Relaxed structures from a DFT study of the aqueous cleavage of the Ge-Ge bond of GeH2(GeH3)-GeH3 (a cluster model of germanium) by HO2⁻ (keeping its O-O bond); 3 further explicit waters

They can include metastable forms and fragments. Learned potentials proposed many of the starting structures.

The reactants' complex (3 Ge, 15 H and 5 O atoms, charge -1, singlet), relaxed in B3LYP-D4 in a continuum of water:
23
pbc="F F F"
Ge -1.144 -2.07 -1.193
Ge 1.171 -1.499 -1.69
Ge 2.435 -0.616 0.195
O -0.878 1.225 0.591
O -2.33 1.365 0.475
O -0.621 -0.616 2.45
O 0.006 2.238 -1.671
O -0.18 3.241 2.139
H -2.077 -0.852 -1.355
H -1.644 -3.165 -2.163
H -1.295 -2.613 0.243
H 1.198 -0.483 -2.858
H 1.888 -2.773 -2.198
H 3.919 -0.454 -0.208
H 2.373 -1.597 1.384
H 1.913 0.754 0.658
H -2.57 0.61 -0.09
H -0.698 -1.464 1.989
H -0.707 0.074 1.72
H 0.302 1.494 -2.215
H -0.318 1.819 -0.813
H -0.46 2.465 1.56
H -0.279 2.918 3.047

The products' complex (3 Ge, 15 H and 5 O atoms, charge -1, singlet), relaxed in B3LYP-D4 in a continuum of water:
23
pbc="F F F"
Ge 0.396 -1.01 2.462
Ge -1.293 0.42 1.44
Ge -0.806 -2.838 -1.186
O -0.501 1.856 0.61
O 0.321 1.323 -0.49
O 2.745 1.157 0.515
O 1.061 3.559 -1.691
O -1.385 0.911 -2.461
H 1.401 -1.544 1.426
H -0.298 -2.208 3.141
H 1.165 -0.215 3.537
H -2.146 -0.293 0.372
H -2.193 1.125 2.479
H -0.464 -4.153 -1.913
H -1.093 -3.133 0.295
H -2.052 -2.212 -1.837
H 0.377 -1.865 -1.299
H 1.808 1.187 0.145
H 2.834 0.266 0.882
H 1.808 3.896 -1.176
H 0.79 2.711 -1.222
H -1.733 0.016 -2.334
H -0.742 1.043 -1.697

An intermediate (3 Ge, 15 H and 5 O atoms, charge -1, singlet), relaxed in B3LYP-D4 in a continuum of water:
23
pbc="F F F"
Ge -2.6 -0.572 1.899
Ge -1.278 -2.38 0.944
Ge -0.485 2.132 -0.373
O 0.036 -1.669 -0.182
O -0.605 -1.005 -1.299
O 2.956 1.124 -1.288
O 1.94 -0.064 1.012
O 1.689 -0.754 -2.98
H -3.544 -1.181 2.956
H -1.672 0.451 2.574
H -3.437 0.117 0.809
H -0.369 -3.126 1.939
H -2.063 -3.357 0.049
H 0.194 2.292 1.072
H -1.501 3.35 -0.184
H 0.638 2.995 -1.128
H -0.652 -0.028 -1.003
H 1.43 0.704 1.322
H 2.365 1.892 -1.374
H 1.256 -0.641 0.593
H 2.662 0.701 -0.444
H 0.861 -0.888 -2.473
H 2.179 -0.093 -2.442

An intermediate (3 Ge, 15 H and 5 O atoms, charge -1, singlet), relaxed in B3LYP-D4 in a continuum of water:
23
pbc="F F F"
Ge 0.923 -1.241 2.009
Ge 0.434 1.015 1.205
Ge -2 1.117 1.993
O 2.553 1.121 0.539
O 2.873 -0.017 -0.33
O -1.736 -1.503 -0.8
O -0.914 0.105 -2.882
O 1.761 0.702 -2.771
H 0.589 -2.315 0.944
H 0.046 -1.577 3.241
H 2.397 -1.449 2.42
H 0.102 1.208 -0.29
H 0.929 2.252 1.997
H -2.248 0.926 3.524
H -2.927 0.016 1.367
H -2.779 2.433 1.666
H 2.465 0.234 -1.193
H -2.124 -0.963 -0.089
H -0.955 -1.908 -0.388
H -1.209 -0.476 -2.139
H -1.175 -0.366 -3.688
H 2.188 0.234 -3.504
H 0.805 0.454 -2.831

A reactant or product on its own (2 Ge, 6 H and 2 O atoms, singlet), relaxed in B3LYP-D4 in a continuum of water:
10
pbc="F F F"
O 1.927 0.945 -0.948
O 0.62 1.572 -1.034
Ge -0.389 1.023 0.442
Ge -0.635 -1.4 0.332
H 1.847 0.207 -1.58
H -1.669 1.839 0.185
H 0.38 1.543 1.672
H -1.651 -1.851 1.398
H 0.718 -2.083 0.597
H -1.147 -1.794 -1.065
